Relaxed structures: amorphous SiO2/HfO2 with an oxide layer of 75% Ra and 25% Sc

Each slab has the added oxide between SiO2 below and HfO2 above. Learned potentials melted, quenched and relaxed it. DFT then relaxed only its middle, for up to 12 steps.

A slab (Hf24O105Ra6Sc2Si24), relaxed in r2SCAN:
161
Lattice="10.5 0 0 0 10.5 0 0 0 29" pbc="T T F"
O 4.016 4.548 5.008
O 1.372 5.433 5.128
O 9.2 5.596 5.08
O 5.059 8.904 5.089
O 6.581 5.103 5.214
O 3.246 7.139 5.188
O 7.426 7.683 5.253
O 7.062 10.428 5.326
O 5.934 2.507 5.372
O 8.515 2.015 5.475
O 2.529 9.743 5.466
O 0.161 3.307 5.648
Si 2.9 5.617 5.596
Si 5.436 4.038 5.68
Si 7.759 6.128 5.662
O 0.315 0.647 5.778
Si 0.003 4.905 5.801
Si 3.629 8.592 5.76
Si 6.535 8.962 5.755
Si 7.073 1.446 5.906
Si 9.963 1.967 6.178
Si 1.467 10.311 6.551
O 2.956 5.472 7.221
O 5.168 4.098 7.295
O 7.894 6.068 7.274
O 0.84 8.974 7.27
O 10.377 5.223 7.4
O 3.792 8.636 7.396
O 6.391 8.9 7.394
O 7.075 1.338 7.524
O 2.117 0.875 7.625
O 9.82 1.981 7.798
O 5.305 6.587 7.754
Si 4.356 5.309 8.019
O 4.625 1.343 8.104
Si 5.158 8.145 8.137
Si 9.157 5.873 8.253
Si 10.394 8.815 8.624
O 9.662 7.368 8.743
Si 3.152 1.309 8.758
Si 6.138 1.551 8.81
O 9.392 10.111 8.782
Si 9.712 1.186 9.199
O 2.733 2.758 9.286
O 8.671 4.803 9.345
O 6.517 3.058 9.511
O 4.037 5.006 9.55
O 5.102 8.233 9.748
O 6.344 0.478 9.931
O 0.893 8.91 9.929
O 2.973 0.24 10.049
O 8.833 2.188 10.133
Si 7.949 3.571 10.125
O 0.528 1.002 10.165
Si 2.948 4.013 10.284
O 1.6 4.841 10.511
Si 1.488 10.268 10.608
Si 4.468 7.631 11.103
O 2.916 7.772 11.211
O 7.908 4.203 11.642
O 5.061 6.14 11.629
Sc 1.39 6.448 11.578
O 3.532 3.478 11.7
Ra 5.135 0.767 11.987
O 9.975 6.032 11.981
O 1.491 10.069 12.22
O 5.328 8.358 12.399
Si 8.595 5.446 12.537
O 7.512 6.694 12.624
Si 5.949 6.874 12.844
Sc 4.008 4.733 13.206
O 2.303 5.724 13.165
Ra 0.584 3.499 13.562
Si 1.172 0.126 13.733
O 5.234 2.972 13.835
O 10.297 0.956 13.855
O 8.844 4.859 14.016
O 2.505 1.033 14.075
O 5.33 6.222 14.169
O 5.201 0.208 14.796
O 0.917 9.503 14.905
Hf 4.09 1.95 14.979
O 3.215 3.896 15.071
O 8.038 9.928 15.213
Ra 3.566 8.48 15.407
Ra 6.905 4.543 15.685
Hf 9.8 0.267 15.859
Ra 10.394 6.998 16.093
Hf 6.623 0.24 16.193
O 0.918 4.387 16.268
Si 2.49 4.731 16.284
O 2.814 6.268 16.419
O 0.468 1.72 16.472
O 8.028 1.647 16.617
O 7.888 6.852 16.67
O 4.964 1.885 16.757
O 9.666 9.624 17.563
O 2.919 3.947 17.675
O 6.298 9.438 17.721
O 2.923 9.236 17.859
Hf 0.897 2.926 18
O 9.492 3.99 17.976
O 6.344 3.494 18.23
Hf 7.246 7.566 18.272
Hf 8.221 2.501 18.508
Hf 4.282 2.654 18.542
O 5.633 6.432 18.515
O 2.433 1.648 18.683
O 0.26 6.586 18.727
O 10.061 1.585 18.986
Ra 2.864 6.576 19.277
Hf 2.814 10.262 19.433
O 7.694 0.881 19.504
O 4.712 0.997 19.528
Hf 9.645 10.187 19.48
Hf 9.8 5.213 19.613
O 7.971 6.221 19.572
Hf 6.338 4.931 19.671
Hf 6.128 10.14 19.711
O 0.855 3.919 19.943
O 7.925 8.921 19.968
O 0.974 9.461 20.041
O 4.545 3.964 20.07
O 4.455 8.996 20.148
O 8.012 3.746 20.162
O 9.72 5.076 21.75
O 2.72 5.076 21.751
O 6.222 5.077 21.75
O 2.719 10.328 21.763
O 6.222 10.327 21.761
O 9.719 10.327 21.765
O 2.721 2.547 21.95
O 6.218 2.548 21.951
O 9.719 2.548 21.952
O 2.72 7.802 21.955
O 6.219 7.8 21.954
O 9.72 7.801 21.956
Hf 0.97 3.662 22.232
Hf 4.469 3.661 22.234
Hf 7.968 3.663 22.233
Hf 0.97 8.915 22.247
Hf 4.471 8.914 22.245
Hf 7.97 8.915 22.246
Hf 2.72 1.078 23.345
Hf 6.219 1.076 23.344
Hf 9.718 1.08 23.346
Hf 2.719 6.323 23.337
Hf 6.219 6.323 23.337
Hf 9.719 6.322 23.337
O 0.969 5.027 23.707
O 4.471 5.027 23.707
O 7.972 5.028 23.707
O 0.971 10.282 23.722
O 4.474 10.28 23.719
O 7.968 10.281 23.721
O 0.97 2.224 23.762
O 4.468 2.221 23.765
O 7.967 2.224 23.763
O 0.97 7.468 23.766
O 4.468 7.467 23.767
O 7.967 7.468 23.766

A slab (Hf24O105Ra6Sc2Si24), relaxed in r2SCAN:
161
Lattice="10.5 0 0 0 10.5 0 0 0 30" pbc="T T F"
O 4.233 2.712 5.346
O 6.726 3.791 5.276
O 1.91 1.123 5.735
O 9.252 4.657 5.772
O 4.84 5.424 5.94
Si 5.255 3.833 5.961
O 0.233 6.815 6.089
O 0.331 9.541 6.111
Si 3.357 1.663 6.262
Si 7.985 3.82 6.304
O 4.16 0.255 6.49
O 8.288 2.269 6.622
O 8.543 8.26 6.565
Si 10.364 5.351 6.727
Si 10.164 8.204 6.724
Si 1.011 0.326 6.837
O 1.026 4.237 6.87
O 6.202 9.382 6.964
O 4.175 7.852 7.096
Si 4.406 6.244 7.305
Si 4.647 9.438 7.343
O 10.489 1.35 7.542
O 2.946 2.609 7.543
O 5.408 3.419 7.558
Si 7.622 9.087 7.617
O 7.623 4.59 7.694
O 3.037 5.492 7.696
Si 8.918 1.454 7.861
Si 2.288 4.052 7.871
O 8.337 10.475 7.954
O 1.908 10.267 8.061
O 9.9 5.67 8.26
O 10.433 8.205 8.338
Si 6.268 4.406 8.547
O 5.475 5.844 8.514
O 4.267 9.809 8.884
O 7.386 8.302 9.003
O 8.599 2.178 9.258
Si 10.288 6.881 9.265
O 1.989 4.109 9.459
Si 2.057 0.139 9.637
O 6.103 1.241 9.893
O 6.612 3.747 10.02
O 2.884 1.365 10.19
Si 7.299 2.219 10.197
O 1.042 6.496 10.214
O 0.531 0.397 10.316
Sc 5.475 9.921 10.338
O 9.13 7.213 10.377
O 2.409 9.237 10.449
Si 2.152 5.349 10.482
O 3.61 6.04 10.552
Si 7.562 7.871 10.708
O 5.641 7.821 10.802
O 7.602 9.563 11.169
Si 4.457 6.972 11.609
O 7.811 1.748 11.719
Ra 4.252 2.662 11.814
Si 0.604 0.677 11.898
O 1.915 4.645 11.902
Si 3.014 9.491 11.927
O 4.391 10.328 11.973
Si 8.142 0.19 12.216
O 7.583 7.119 12.194
O 0.576 2.243 12.307
O 3.357 7.953 12.387
O 9.723 0.033 12.516
O 5.062 5.997 12.725
O 1.782 10.3 12.706
Si 1.231 3.617 12.997
Ra 10.242 7 13.079
O 0.026 4.457 13.61
O 7.481 0.05 13.675
O 2.458 3.075 13.857
Hf 6.464 6.656 13.996
O 5.784 8.609 14.35
O 7.184 4.886 14.608
Ra 8.787 2.864 14.654
O 8.206 8.028 14.687
Si 7.167 9.307 14.736
O 6.41 2.476 15.818
O 5.524 6.338 15.859
Ra 2.285 2.082 16.207
O 7.317 10.041 16.185
Hf 6.05 4.506 16.42
O 0.814 6.433 16.397
O 0.041 3.764 16.706
O 4.315 0.452 16.992
O 4.25 3.668 16.969
Hf 6.248 1.031 17.051
Si 0.752 5.107 17.282
Ra 8.7 7.281 17.292
Ra 3.552 7.343 17.389
O 7.738 4.603 17.453
O 2.151 4.817 18.122
O 7.89 1.637 18.33
Sc 9.063 3.627 18.565
O 10.253 5.388 18.633
O 5.652 9.407 18.636
O 5.246 5.339 18.678
O 10.11 9.16 18.732
O 5.384 2.029 18.786
O 10.466 1.973 18.794
Hf 4.053 0.242 19.011
Hf 3.907 3.756 18.98
O 2.803 1.905 19.089
Hf 9.321 0.374 19.231
O 2.493 9.626 19.206
O 2.144 7.12 19.772
O 7.508 7.209 19.751
O 7.656 3.789 20.114
Hf 1.006 8.729 20.228
Hf 6.629 2.055 20.337
Hf 1.076 5.531 20.259
Hf 6.419 5.565 20.265
Hf 6.457 8.825 20.332
O 7.732 0.125 20.441
Hf 1.231 2.278 20.362
O 2.428 3.971 20.495
O 0.156 0.297 20.776
O 5.083 0.282 20.805
O 5.166 3.686 20.762
O 10.374 3.729 20.759
O 5.213 7.249 20.829
O 10.352 7.162 20.85
O 1.084 1.995 22.429
O 6.334 1.998 22.428
O 1.081 5.485 22.43
O 6.333 5.488 22.43
O 1.08 8.986 22.427
O 6.329 8.991 22.425
O 3.806 1.988 22.629
O 9.055 1.989 22.623
O 3.804 5.486 22.63
O 9.054 5.488 22.626
O 3.801 8.984 22.623
O 9.053 8.989 22.617
Hf 4.915 0.236 22.91
Hf 10.167 0.239 22.909
Hf 4.92 3.738 22.917
Hf 10.17 3.739 22.913
Hf 4.915 7.236 22.913
Hf 10.166 7.238 22.91
Hf 2.331 1.985 24.016
Hf 7.582 1.987 24.013
Hf 2.33 5.483 24.018
Hf 7.582 5.488 24.015
Hf 2.329 8.982 24.014
Hf 7.581 8.988 24.009
O 1.033 0.239 24.383
O 3.474 0.23 24.436
O 6.285 0.241 24.382
O 8.726 0.236 24.434
O 1.037 3.738 24.391
O 3.479 3.734 24.442
O 6.288 3.741 24.392
O 8.729 3.736 24.436
O 1.033 7.235 24.386
O 3.475 7.235 24.441
O 6.285 7.242 24.384
O 8.726 7.241 24.435

A slab (Hf24O105Ra6Sc2Si24), relaxed in r2SCAN:
161
Lattice="10.5 0 0 0 10.5 0 0 0 30" pbc="T T F"
O 2.177 1.953 5.081
O 4.917 3.121 5.343
O 10.025 1.533 5.499
O 7.594 2.522 5.595
O 1.139 9.95 5.601
O 7.888 10.375 5.728
Si 1.027 1.058 5.859
Si 3.613 2.255 5.854
O 4.228 0.771 6.028
Si 8.544 1.323 6.144
O 7.317 7.693 6.125
Si 6.32 3.353 6.18
O 6.665 4.953 6.187
O 0.892 7.412 6.34
O 9.104 5.886 6.46
O 3.289 8.769 6.479
Si 1.653 8.799 6.648
O 0.946 4.78 6.682
Si 7.343 9.203 6.728
Si 7.544 6.204 6.768
Si 0.102 6.146 6.989
Si 4.272 9.977 6.997
O 5.803 9.532 7.12
O 3.107 3.1 7.154
O 1.308 1.248 7.465
O 6.145 2.661 7.658
Si 2.081 4.221 7.689
O 8.712 1.345 7.788
O 3.034 5.487 8.045
O 8.376 9.32 8.008
O 1.35 9.315 8.19
O 7.179 6.339 8.346
O 3.615 0.023 8.382
Si 2.012 0.276 8.576
O 10.498 6.438 8.569
Si 8.544 0.18 8.912
O 4.778 6.826 9.039
Si 5.831 2.707 9.241
O 1.676 3.704 9.187
Si 4.076 5.412 9.269
O 4.908 4.028 9.376
Si 6.255 7.229 9.502
O 8.914 4.766 9.701
O 5.252 1.275 9.794
O 6.073 8.852 9.841
O 9.891 10.436 9.805
O 1.705 0.891 10.03
O 9.88 2.445 9.951
Si 9.964 5.936 9.986
O 7.515 0.376 10.105
O 7.161 2.989 10.095
Si 6.006 10.428 10.449
Si 0.171 1.154 10.546
Si 8.666 3.376 10.467
Si 1.937 4.411 10.636
O 3.271 5.345 10.683
O 0.724 5.421 10.829
O 6.489 6.43 10.886
O 9.3 6.938 11.078
O 2.036 3.43 11.905
O 5.67 10.436 12.023
O 0.168 1.349 12.138
O 8.793 3.441 12.073
Si 6.197 6.23 12.463
Si 9.316 6.502 12.659
O 5.616 4.734 12.844
O 7.757 6.069 13.065
O 3.391 9.735 13.144
O 10.229 5.24 13.182
O 5.496 7.466 13.16
Si 4.625 0.273 13.283
O 4.263 1.857 13.26
Hf 0.385 3.121 13.26
Sc 3.738 3.723 13.34
Sc 7.522 3.907 13.604
O 9.861 7.668 13.58
O 2.435 7.217 13.833
Ra 0.808 9.926 13.963
O 1.843 4.365 14.332
Hf 4.018 8.128 14.423
O 1.3 1.965 14.575
O 6.838 2.169 14.575
O 9.235 2.911 14.609
Hf 0.869 6.304 14.707
O 5.176 10.19 14.763
O 8.745 0.223 15.309
Si 8.282 1.72 15.305
O 4.194 3.79 15.391
O 7.304 4.607 15.475
Ra 7.763 8.101 15.636
O 9.689 5.88 15.763
O 4.848 6.812 15.778
O 0.608 8.039 15.841
Hf 2.13 3.043 16.081
Hf 5.94 3.218 16.234
O 3.13 8.969 16.24
O 2.092 5.951 16.508
Hf 9.047 4.35 16.649
O 8.022 2.41 16.807
O 0.361 3.493 16.905
Hf 4.523 10.347 16.871
O 2.873 1.411 16.952
Hf 4.112 5.649 17.173
Hf 1.795 7.773 17.326
O 5.437 1.67 17.352
O 6.045 9.328 17.452
O 5.887 4.595 17.8
O 3.233 3.819 17.86
O 8.643 5.352 18.392
O 3.511 6.953 18.504
O 0.341 7.82 18.693
Ra 7.651 0.661 18.927
Hf 3.735 2.056 18.884
O 3.878 10.496 18.912
Ra 1.064 4.564 19.205
Hf 7.075 4.222 19.582
O 8.149 8.694 19.602
Hf 9.047 7.021 19.706
O 5.466 2.765 19.891
O 8.582 2.995 19.87
O 2.074 2.196 19.985
Ra 5.488 8.408 20.02
Ra 1.491 9.867 20.423
O 7.21 6.054 20.493
O 10.472 6.234 20.775
O 3.575 3.961 21.498
O 0.143 3.722 21.659
O 7.047 3.837 21.654
O 0.073 1.192 21.818
O 7.083 1.331 21.846
O 3.647 1.328 21.87
Hf 1.894 2.764 22.065
Hf 5.306 2.759 22.065
Hf 8.863 2.775 22.056
O 1.826 7.226 22.46
O 5.328 7.225 22.454
O 8.84 7.222 22.459
Hf 0.098 5.688 22.659
Hf 3.598 5.691 22.657
Hf 7.103 5.689 22.657
O 1.831 9.796 23.137
O 5.337 9.798 23.125
O 8.831 9.792 23.14
O 1.847 4.703 23.155
O 5.348 4.705 23.154
O 8.847 4.699 23.164
Hf 0.077 0.395 23.684
Hf 3.578 0.397 23.674
Hf 7.079 0.397 23.685
O 1.837 1.733 23.839
O 5.335 1.733 23.841
O 8.838 1.729 23.857
Hf 1.834 8.128 24.265
Hf 5.335 8.133 24.26
Hf 8.837 8.125 24.267
O 0.088 6.874 24.404
O 3.587 6.878 24.398
O 7.088 6.88 24.395
O 0.083 9.315 24.985
O 3.59 9.319 24.977
O 7.077 9.318 24.985

A slab (Hf24O105Ra6Sc2Si24), relaxed in r2SCAN:
161
Lattice="10.5 0 0 0 10.5 0 0 0 30" pbc="T T F"
O 7.251 0.693 5.401
O 0.292 7.362 5.432
O 4.544 0.043 5.485
O 9.718 9.804 5.517
O 3.735 7.748 5.626
O 1.915 9.595 5.557
O 0.119 4.393 5.849
O 5.562 2.706 5.875
Si 5.759 1.071 6.038
Si 0.486 8.895 6.001
Si 3.477 9.357 6.007
Si 8.717 0.44 6.133
O 9.642 1.796 6.131
O 4.323 5.068 6.131
Si 0.344 5.976 6.328
Si 3.5 6.407 6.588
Si 5.507 4.121 6.747
Si 10.071 3.192 6.844
O 1.92 6.02 6.806
O 6.832 5.11 6.878
O 9.479 6.137 7.258
O 5.866 0.78 7.634
O 8.721 3.647 7.608
O 0.529 8.757 7.636
O 3.595 9.379 7.635
O 8.28 10.356 7.604
Si 8.234 5.179 7.745
O 4.152 6.838 8.015
O 6.113 8.684 8.021
O 0.654 3.058 8.06
O 5.189 3.599 8.255
Si 6.819 10.139 8.288
Si 4.563 8.34 8.439
O 0.574 0.648 8.632
O 2.925 2.178 8.718
Si 1.35 1.986 9.013
Si 0.458 9.596 9.008
O 7.838 5.648 9.242
Si 4.21 2.926 9.375
O 1.807 9.157 9.845
O 5.131 1.774 9.942
O 9.715 9.163 9.936
O 6.977 10.454 9.875
O 4.615 8.651 10.013
O 9.685 3.785 10.496
O 1.08 2.053 10.619
O 3.698 3.743 10.705
Si 6.255 1.082 10.767
Si 7.502 6.108 10.764
O 5.931 6.534 10.826
O 7.4 2.136 11.304
O 8.586 7.206 11.278
Si 4.794 7.626 11.291
Si 2.134 8.536 11.308
O 3.165 7.264 11.4
Si 9.612 8.498 11.445
Si 0.318 3.146 11.527
Si 8.431 3.382 11.506
O 7.621 4.754 11.725
O 0.676 8.052 11.873
O 5.445 0.444 12.017
Si 3.153 3.425 12.237
O 2.786 9.794 12.198
O 1.541 3.85 12.293
O 9.187 9.542 12.547
O 3.308 1.822 12.602
O 9.572 2.79 12.608
O 5.252 8.289 12.639
Si 3.966 0.317 12.783
O 3.878 4.322 13.335
Ra 7.394 0.22 13.873
O 4.339 10.349 14.275
Ra 0.78 10.277 14.473
Sc 4.952 8.186 14.637
Si 3.841 4.794 14.938
O 3.926 6.428 14.991
O 6.832 8.434 14.982
O 5.165 4.184 15.645
O 2.479 4.206 15.664
O 2.46 0.953 16.057
O 0.87 8.282 16.086
Ra 9.973 5.228 16.3
O 8.877 10.12 16.35
O 6.553 0.704 16.544
O 10.325 2.305 16.513
O 4.887 8.928 16.603
Sc 4.31 0.42 16.704
Hf 7.004 9.093 16.886
Hf 1.821 2.627 16.975
O 8.481 7.562 17.091
Hf 8.5 1.485 17.222
O 7.679 3.402 17.36
O 4.06 2.42 17.49
Hf 5.652 3.683 17.549
Hf 10.141 8.673 17.506
Ra 2.984 7.151 17.569
O 1.105 4.384 18.184
O 4.993 5.337 18.426
O 0.127 10.277 18.568
O 1.989 1.728 18.747
O 0.446 7.238 18.701
O 4.213 0.001 18.79
O 7.045 8.904 18.916
O 8.123 0.902 18.974
O 5.635 2.882 19.453
Ra 7.814 6.474 19.47
Hf 3.882 1.942 19.591
O 4.46 7.541 19.981
Hf 0.851 0.718 20.14
O 3.112 3.756 20.175
Hf 1.112 4.349 20.192
O 0.194 2.644 20.319
O 2.08 8.926 20.293
Hf 4.342 5.481 20.375
Hf 7.895 9.924 20.437
Ra 8.029 3.032 20.536
Hf 4.102 9.395 20.495
O 9.286 8.379 20.587
Hf 0.621 7.595 20.688
O 10.068 5.654 20.848
O 6.01 0.069 21.029
O 2.816 0.744 21.016
O 2.329 6.043 20.952
O 9.523 0.503 21.108
O 6.112 5.517 21.116
O 0.834 4.337 22.689
O 4.333 4.335 22.688
O 7.831 4.338 22.691
O 0.835 9.588 22.687
O 4.332 9.584 22.688
O 7.831 9.587 22.685
O 0.834 1.614 22.882
O 4.333 1.611 22.883
O 7.832 1.613 22.882
O 0.832 6.862 22.881
O 4.333 6.86 22.882
O 7.832 6.862 22.882
Hf 2.582 0.497 23.174
Hf 6.082 0.497 23.173
Hf 9.583 0.5 23.169
Hf 2.581 5.746 23.171
Hf 6.081 5.746 23.173
Hf 9.582 5.748 23.174
Hf 0.834 3.082 24.273
Hf 4.333 3.081 24.271
Hf 7.833 3.082 24.273
Hf 0.834 8.333 24.269
Hf 4.333 8.33 24.272
Hf 7.833 8.333 24.269
O 2.583 4.373 24.644
O 6.08 4.373 24.645
O 9.582 4.376 24.646
O 2.582 9.623 24.645
O 6.083 9.623 24.644
O 9.582 9.626 24.639
O 2.583 1.932 24.7
O 6.083 1.932 24.699
O 9.583 1.934 24.697
O 2.582 7.182 24.696
O 6.083 7.182 24.698
O 9.583 7.185 24.697

A slab (Hf24O105Ra6Sc2Si24), relaxed in r2SCAN:
161
Lattice="10.5 0 0 0 10.5 0 0 0 30" pbc="T T F"
O 6.674 5.241 5.404
O 9.338 4.465 5.544
O 5.724 2.921 5.648
O 8.583 6.984 5.633
O 5.652 0.36 5.777
O 0.932 2.723 5.92
O 3.814 4.537 5.859
O 0.122 8.522 5.875
O 7.84 9.416 5.871
Si 8.158 5.497 6.033
O 5.369 8.294 6.024
O 1.144 0.239 6.118
Si 5.435 4.437 6.102
O 3.397 1.702 6.211
O 3.029 6.829 6.24
Si 9.041 8.372 6.289
Si 5.002 1.686 6.394
Si 6.322 9.556 6.437
Si 0.051 3.935 6.498
Si 1.845 1.586 6.621
O 1.177 5.092 6.72
Si 1.333 9.261 6.722
Si 2.759 5.348 6.821
O 2.973 9.179 6.765
Si 4.019 7.942 6.856
O 5.596 4.886 7.665
O 8.157 5.403 7.661
O 5.412 1.902 7.939
O 9.838 3.473 7.893
O 8.956 8.503 7.911
O 6.14 9.698 8.055
O 1.737 1.59 8.24
O 4.577 7.365 8.292
O 0.969 8.95 8.279
O 3.217 5.222 8.404
Si 8.679 4.283 8.711
Si 4.744 5.787 8.717
Si 5.639 0.493 8.926
Si 9.995 9.21 8.924
O 9.903 0.354 8.973
O 7.448 3.324 9.169
Si 0.676 1.314 9.478
O 9.175 5.191 9.938
O 4.496 10.333 9.883
O 6.774 0.97 9.97
O 0.258 2.753 10.131
O 5.225 5.691 10.235
O 9.735 8.618 10.381
Si 7.035 2.461 10.471
O 1.328 0.566 10.802
O 1.891 4.826 10.917
O 5.702 3.206 11.079
Si 0.82 3.737 11.338
Si 4.637 9.511 11.325
O 3.643 8.187 11.448
Si 5.806 4.786 11.496
Si 8.95 5.309 11.531
O 8.089 2.48 11.668
Sc 3.161 6.138 11.725
O 6.188 9.096 11.655
O 7.346 5.142 11.88
Si 9.756 8.273 11.963
O 9.338 6.723 12.118
O 10.007 4.273 12.156
Si 0.945 1.102 12.326
O 1.466 2.662 12.396
O 9.861 0.888 12.537
O 4.111 10.437 12.535
O 4.738 5.108 12.62
O 0.659 8.568 12.617
O 8.583 8.976 12.829
Si 8.468 1.593 12.977
Si 7.021 9.428 13.033
Sc 2.517 9.171 13.065
O 7.217 0.562 13.18
O 2.269 6.174 13.376
O 1.72 0.442 13.543
Ra 4.024 2.508 13.724
O 8.72 2.349 14.34
O 6.457 8.75 14.354
O 2.612 8.642 14.932
Ra 7.09 6.07 15.109
Hf 2.199 6.668 15.247
O 5.815 3.783 15.314
Ra 10.199 9.628 15.459
O 9.508 4.908 15.726
Hf 9.346 3.034 16.143
O 0.525 7.261 16.134
O 3.959 6.615 16.16
O 0.508 1.877 16.299
Ra 4.76 9.218 16.448
O 3.715 2.368 16.584
O 1.961 4.983 16.613
Hf 5.602 3.044 17.056
O 7.678 2.676 17.165
Hf 1.893 2.895 17.423
Hf 10.364 5.859 17.419
O 8.465 6.583 17.492
O 8.894 9.353 17.816
O 10.382 3.807 17.965
Hf 3.441 5.886 17.99
O 5.188 4.679 18.161
O 4.524 7.5 18.514
O 4.671 0.2 18.748
O 1.948 1.454 18.803
O 1.767 6.658 18.812
O 2.846 3.996 18.965
Hf 8.371 7.945 19.089
O 5.844 2.519 19.206
Ra 9.954 0.642 19.279
Ra 8.056 4.163 19.534
O 9.895 6.501 19.511
O 1.583 9.355 19.739
Hf 3.091 0.203 19.863
O 7.069 6.584 19.926
O 6.765 9.237 19.874
Hf 4.455 3.74 20.022
Hf 5.411 7.548 20.241
Hf 6.163 0.668 20.272
Hf 0.828 7.657 20.324
O 7.852 1.626 20.556
O 9.573 8.777 20.639
O 4.326 5.667 20.692
O 4.046 1.849 20.801
O 4.155 9.126 20.844
O 0.232 0.295 22.378
O 5.481 0.286 22.374
O 0.226 3.804 22.375
O 5.475 3.789 22.369
O 0.234 7.309 22.386
O 5.482 7.285 22.377
O 2.951 0.293 22.571
O 8.201 0.293 22.574
O 2.946 3.792 22.562
O 8.198 3.799 22.569
O 2.952 7.295 22.574
O 8.204 7.298 22.581
Hf 4.062 2.043 22.851
Hf 9.311 2.048 22.855
Hf 4.066 5.542 22.852
Hf 9.316 5.548 22.865
Hf 4.067 9.043 22.857
Hf 9.32 9.048 22.869
Hf 1.478 0.296 23.963
Hf 6.727 0.291 23.962
Hf 1.478 3.796 23.959
Hf 6.724 3.792 23.957
Hf 1.484 7.298 23.969
Hf 6.729 7.29 23.965
O 5.426 2.043 24.328
O 0.178 2.055 24.329
O 5.431 5.535 24.331
O 0.185 5.552 24.339
O 5.432 9.039 24.335
O 0.183 9.056 24.35
O 2.621 2.047 24.381
O 7.869 2.044 24.38
O 2.628 5.542 24.38
O 7.873 5.541 24.39
O 2.627 9.048 24.386
O 7.873 9.044 24.392

A slab (Hf24O105Ra6Sc2Si24), relaxed in r2SCAN:
161
Lattice="10.5 0 0 0 10.5 0 0 0 30" pbc="T T F"
O 9.456 5.36 5.419
O 6.75 5.894 5.441
O 4.896 7.964 5.415
O 4.37 0.25 5.716
O 0.571 7.324 5.715
O 1.628 4.806 5.801
O 2.514 9.02 5.817
O 4.18 5.397 5.873
Si 5.356 6.507 6.034
Si 4.083 9.208 6.139
O 6.089 2.103 6.182
O 3.513 2.834 6.16
Si 8.049 5.33 6.246
Si 0.357 5.767 6.154
O 0.042 10.028 6.169
Si 1.043 8.726 6.376
Si 4.574 1.642 6.533
Si 3.06 4.377 6.474
O 7.927 3.803 6.754
O 8.487 1.21 6.951
Si 7.349 2.369 7.163
Si 9.803 0.37 7.373
O 8.207 6.273 7.566
O 5.62 6.753 7.617
O 4.476 9.098 7.72
O 0.142 5.611 7.775
O 1.114 8.47 7.968
O 4.504 1.344 8.138
O 0.369 1.413 8.078
O 2.906 4.525 8.097
O 9.441 9.755 8.502
Si 4.758 7.742 8.554
O 6.78 2.412 8.699
Si 9.351 6.058 8.68
O 3.315 7.041 8.72
Si 0.017 8.71 9.126
Si 5.515 1.674 9.419
Si 2.942 5.591 9.359
O 9.681 7.389 9.506
Si 0.571 1.835 9.62
O 8.671 4.991 9.703
O 0.664 3.393 9.938
O 5.592 7.869 9.92
O 6.398 0.387 10.121
O 1.506 5.701 10.124
O 1.849 1.003 10.271
O 9.748 1.377 10.464
O 4.734 2.413 10.538
O 0.639 9.174 10.506
O 3.971 5.371 10.629
Si 0.814 4.563 11.061
Si 8.368 5.259 11.277
Si 1.548 10.247 11.256
O 7.533 6.677 11.438
Si 6.208 7.655 11.384
Si 6.978 0.109 11.587
O 9.957 5.33 11.761
O 2.76 9.436 11.918
Si 9.695 0.954 12.013
O 7.666 4.015 12.034
O 6.368 9.157 11.989
O 8.589 10.236 12.029
Si 3.996 5.8 12.229
O 1.499 4.123 12.414
O 5.134 7.03 12.427
O 0.64 0.388 12.473
O 6.792 1.453 12.523
O 2.619 6.698 12.527
Ra 3.717 2.328 12.847
O 9.298 2.16 13.006
Si 2.389 8.244 13.036
Si 7.707 2.753 13.107
O 4.299 4.719 13.301
O 0.818 8.161 13.378
Sc 0.577 5.901 13.655
Hf 9.169 8.575 13.951
O 9.334 6.665 14.259
O 3.355 8.576 14.254
O 7.23 8.688 14.408
O 7.429 3.039 14.606
Hf 5.331 8.153 14.737
O 2.185 2.003 14.99
Sc 0.525 2.868 15.07
O 0.797 4.79 15.141
O 9.751 9.697 15.321
O 5.353 6.715 15.959
O 5.072 9.341 16.241
Ra 1.811 10.244 16.199
Ra 7.424 0.42 16.401
Ra 7.838 5.217 16.454
O 10.497 2.269 16.849
Ra 3.731 4.207 17.074
O 6.198 3.283 17.409
Hf 5.4 7.961 17.825
O 7.274 8.306 17.971
O 5.255 6.131 18.568
O 5.786 0.854 18.677
O 8.661 3.676 18.667
O 1.945 5.372 18.717
O 8.804 6.158 18.725
O 8.594 1.202 18.758
Hf 10.225 2.507 18.809
O 1.754 10.254 18.758
Hf 6.881 2.577 19.064
O 1.818 2.536 19.265
O 4.472 8.875 19.319
Ra 1.622 7.784 19.709
Hf 8.267 7.761 19.718
O 9.685 9.137 19.733
O 4.069 3.84 19.919
Hf 1.888 0.851 20.266
Hf 2.161 4.447 20.334
Hf 5.369 10.383 20.316
O 0.066 3.924 20.375
O 6.881 4.055 20.424
Hf 8.857 4.98 20.382
Hf 5.265 5.349 20.411
Hf 8.659 0.136 20.489
O 7.107 9.294 20.512
O 10.423 1.239 20.788
O 3.716 1.01 20.919
O 6.971 1.323 20.929
O 7.101 6.53 20.903
O 10.071 6.615 20.922
O 3.442 6.202 20.955
O 1.744 5.218 22.547
O 5.251 5.218 22.549
O 1.744 10.467 22.546
O 5.254 10.467 22.548
O 8.745 5.215 22.55
O 8.745 10.466 22.551
O 1.744 2.491 22.739
O 5.247 2.492 22.741
O 8.744 2.49 22.747
O 1.746 7.742 22.738
O 5.249 7.742 22.742
O 8.747 7.741 22.744
Hf 3.496 1.378 23.03
Hf 6.995 1.375 23.035
Hf 10.494 1.376 23.033
Hf 3.497 6.628 23.03
Hf 6.997 6.625 23.034
Hf 10.495 6.627 23.032
Hf 1.746 3.962 24.128
Hf 5.246 3.962 24.131
Hf 8.745 3.961 24.134
Hf 1.748 9.212 24.129
Hf 5.25 9.212 24.131
Hf 8.748 9.211 24.133
O 3.497 0.004 24.499
O 6.997 0.002 24.509
O 10.496 0.004 24.506
O 3.495 5.254 24.5
O 6.995 5.252 24.507
O 10.494 5.254 24.505
O 3.494 2.814 24.554
O 6.993 2.811 24.561
O 10.496 2.813 24.558
O -0.001 8.063 24.556
O 3.497 8.064 24.556
O 6.998 8.061 24.56
